Relaxed point defects in Fe14AlSi (P4/mmm)

Each is one defect in a periodic cell, named by the atoms that it adds and removes. Nearby atoms may have rearranged, and its site needn't be the most stable one. Unless it was free, the lattice is the bulk crystal's, which may come from another functional.

One Fe vacancy (Al4Fe55Si4, net moment 139.1 μB), relaxed in r2SCAN:
63
Lattice="5.7472 5.7472 -5.6773 5.7472 -5.7472 -5.6773 -5.7472 -5.7472 -5.6773" pbc="T T T"
Fe 2.874 -5.756 -14.192
Fe 1.446 -4.296 -12.756
Fe 4.301 -4.296 -12.756
Fe 1.446 -1.451 -12.756
Fe 4.301 -1.451 -12.756
Fe 1.516 -7.263 -12.701
Fe 7.182 -1.434 -12.738
Fe 0.022 -5.769 -11.355
Fe 2.874 -5.712 -11.355
Fe 0.004 -2.874 -11.355
Fe 2.874 -2.874 -11.355
Fe 5.743 -2.874 -11.355
Fe 2.874 -0.035 -11.355
Fe 1.516 -7.263 -10.008
Fe 1.446 -4.296 -9.954
Fe 4.301 -4.296 -9.954
Fe 1.446 -1.451 -9.954
Fe 4.301 -1.451 -9.954
Fe 7.182 -1.434 -9.971
Fe 0.009 -8.621 -8.517
Fe 2.874 -5.756 -8.517
Fe -2.874 -5.738 -8.515
Al 0 -5.747 -8.516
Fe -0.009 -2.874 -8.515
Si 2.874 -2.874 -8.516
Fe 5.756 -2.874 -8.515
Al 0 0 -8.516
Fe 2.874 0.009 -8.517
Al 5.747 0 -8.516
Si 2.874 2.874 -8.413
Fe 1.451 -4.301 -7.078
Fe 4.296 -4.301 -7.078
Fe 1.451 -1.446 -7.078
Fe 4.296 -1.446 -7.078
Fe 1.434 1.434 -7.061
Fe 4.313 1.434 -7.061
Fe 4.313 4.313 -7.061
Fe -4.231 -4.231 -7.024
Fe -1.516 -4.231 -7.024
Fe -1.516 -1.516 -7.024
Fe -5.726 -5.726 -5.677
Fe -0.022 -5.726 -5.677
Fe 2.874 -5.743 -5.677
Fe 0.035 -2.874 -5.677
Fe 2.874 -2.874 -5.677
Fe 5.712 -2.874 -5.677
Fe -0.022 -0.022 -5.677
Fe 2.874 -0.004 -5.677
Fe 2.874 2.874 -5.677
Fe 1.451 -4.301 -4.276
Fe 4.296 -4.301 -4.276
Fe -4.231 -4.231 -4.33
Fe -1.516 -4.231 -4.33
Fe -1.516 -1.516 -4.33
Fe 1.451 -1.446 -4.276
Fe 4.296 -1.446 -4.276
Fe 1.434 1.434 -4.294
Fe 4.313 1.434 -4.294
Fe 4.313 4.313 -4.294
Si 2.874 2.874 -2.942
Fe -0.009 -2.874 -2.84
Si 2.874 -2.874 -2.839
Al 0 0 -2.839

One Al vacancy (Al3Fe56Si4, net moment 142.9 μB), relaxed in r2SCAN:
63
Lattice="5.7472 5.7472 -5.6773 5.7472 -5.7472 -5.6773 -5.7472 -5.7472 -5.6773" pbc="T T T"
Fe 4.393 -4.393 -15.557
Si 2.899 -2.899 -14.193
Fe 4.393 -4.393 -12.83
Fe 1.462 -1.462 -12.759
Fe 1.453 -7.2 -12.742
Fe 1.453 -4.294 -12.742
Fe 4.294 -1.453 -12.742
Fe 7.2 -1.453 -12.742
Fe 2.885 -5.747 -11.36
Fe 2.874 -2.874 -11.355
Fe 5.747 -2.885 -11.36
Fe 0 -8.632 -11.349
Fe 0 -2.862 -11.349
Fe 2.862 0 -11.349
Fe 8.632 0 -11.349
Fe 1.453 -7.2 -9.967
Fe 1.453 -4.294 -9.967
Fe 4.285 -4.285 -9.95
Fe 4.294 -1.453 -9.967
Fe 7.2 -1.453 -9.967
Fe -1.354 -1.354 -9.879
Fe 1.354 -1.354 -9.879
Fe 1.354 1.354 -9.879
Fe 0 -8.553 -8.516
Fe -2.864 -5.747 -8.516
Al 0 -5.747 -8.516
Fe 2.864 -5.747 -8.516
Fe 0 -2.942 -8.516
Fe 5.747 -2.864 -8.516
Si -2.849 -2.849 -8.516
Si 2.849 -2.849 -8.516
Fe 2.942 0 -8.516
Al 5.747 0 -8.516
Fe 8.553 0 -8.516
Si 2.849 2.849 -8.516
Fe 5.747 2.864 -8.516
Fe -1.354 -1.354 -7.152
Fe 1.354 -1.354 -7.152
Fe 1.354 1.354 -7.152
Fe -4.285 -4.285 -7.082
Fe -1.453 -4.294 -7.065
Fe 1.453 -4.294 -7.065
Fe 4.285 -4.285 -7.082
Fe 4.294 -1.453 -7.065
Fe 4.294 1.453 -7.065
Fe 4.285 4.285 -7.082
Fe 0 -5.747 -5.677
Fe -2.874 -2.874 -5.677
Fe 0 -2.862 -5.683
Fe 2.874 -2.874 -5.677
Fe 2.862 0 -5.683
Fe 5.747 0 -5.677
Fe 2.874 2.874 -5.677
Fe 0 0 -5.586
Fe -1.453 -4.294 -4.289
Fe 1.453 -4.294 -4.289
Fe -1.462 -1.462 -4.273
Fe 1.462 -1.462 -4.273
Fe 4.294 -1.453 -4.289
Fe 1.462 1.462 -4.273
Fe 4.294 1.453 -4.289
Al 0 0 -2.839
Fe 0 0 -0.091

One Si vacancy (Al4Fe56Si3, net moment 143 μB), relaxed in r2SCAN:
63
Lattice="5.7472 5.7472 -5.6773 5.7472 -5.7472 -5.6773 -5.7472 -5.7472 -5.6773" pbc="T T T"
Fe 1.437 -7.184 -12.76
Fe 7.284 -1.537 -12.825
Fe 1.451 -4.303 -12.742
Fe 4.296 -4.303 -12.742
Fe 1.451 -1.445 -12.742
Fe 4.296 -1.445 -12.742
Fe 2.874 -2.874 -11.355
Fe 5.758 -2.874 -11.361
Fe 8.621 -0.011 -11.361
Fe 0.011 -8.621 -11.349
Fe 2.874 -5.758 -11.349
Fe 1.445 -4.296 -9.967
Fe 4.303 -4.296 -9.967
Fe 1.445 -1.451 -9.967
Fe 4.303 -1.451 -9.967
Fe 1.537 -7.284 -9.884
Fe 7.184 -1.437 -9.949
Fe -0.08 -8.621 -8.516
Al 0.024 -5.772 -8.516
Fe 2.874 -5.667 -8.516
Fe 0.008 -2.874 -8.516
Si 2.874 -2.874 -8.516
Fe 5.739 -2.874 -8.516
Fe 2.874 -0.08 -8.516
Al 0.024 0.024 -8.516
Al 5.723 0.024 -8.516
Fe 8.621 0.008 -8.516
Fe -4.311 -4.311 -7.083
Fe -1.437 -4.311 -7.083
Fe 1.445 -4.296 -7.065
Fe 4.303 -4.296 -7.065
Fe 1.445 -1.451 -7.065
Fe 4.303 -1.451 -7.065
Fe -1.437 -1.437 -7.083
Fe 1.537 1.537 -7.148
Fe 4.21 1.537 -7.148
Fe 4.21 4.21 -7.148
Fe -2.874 -2.874 -5.781
Fe -2.874 -5.736 -5.671
Fe 0 -5.747 -5.677
Fe -0.011 -2.874 -5.671
Fe 2.874 -2.874 -5.677
Fe 0 0 -5.677
Fe 2.874 0.011 -5.683
Fe 5.747 0 -5.677
Fe 5.736 2.874 -5.683
Fe 2.874 2.874 -5.573
Fe 1.451 -4.303 -4.29
Fe 4.296 -4.303 -4.29
Fe 1.451 -1.445 -4.29
Fe 4.296 -1.445 -4.29
Fe 1.437 1.437 -4.271
Fe 4.311 1.437 -4.271
Fe 4.311 4.311 -4.271
Fe -4.21 -4.21 -4.206
Fe -1.537 -4.21 -4.206
Fe -1.537 -1.537 -4.206
Fe 0.08 -2.874 -2.839
Si 2.874 -2.874 -2.839
Al -0.024 -0.024 -2.839
Fe 2.874 -0.008 -2.839
Si 2.874 2.874 -2.839
Fe 0 0 0
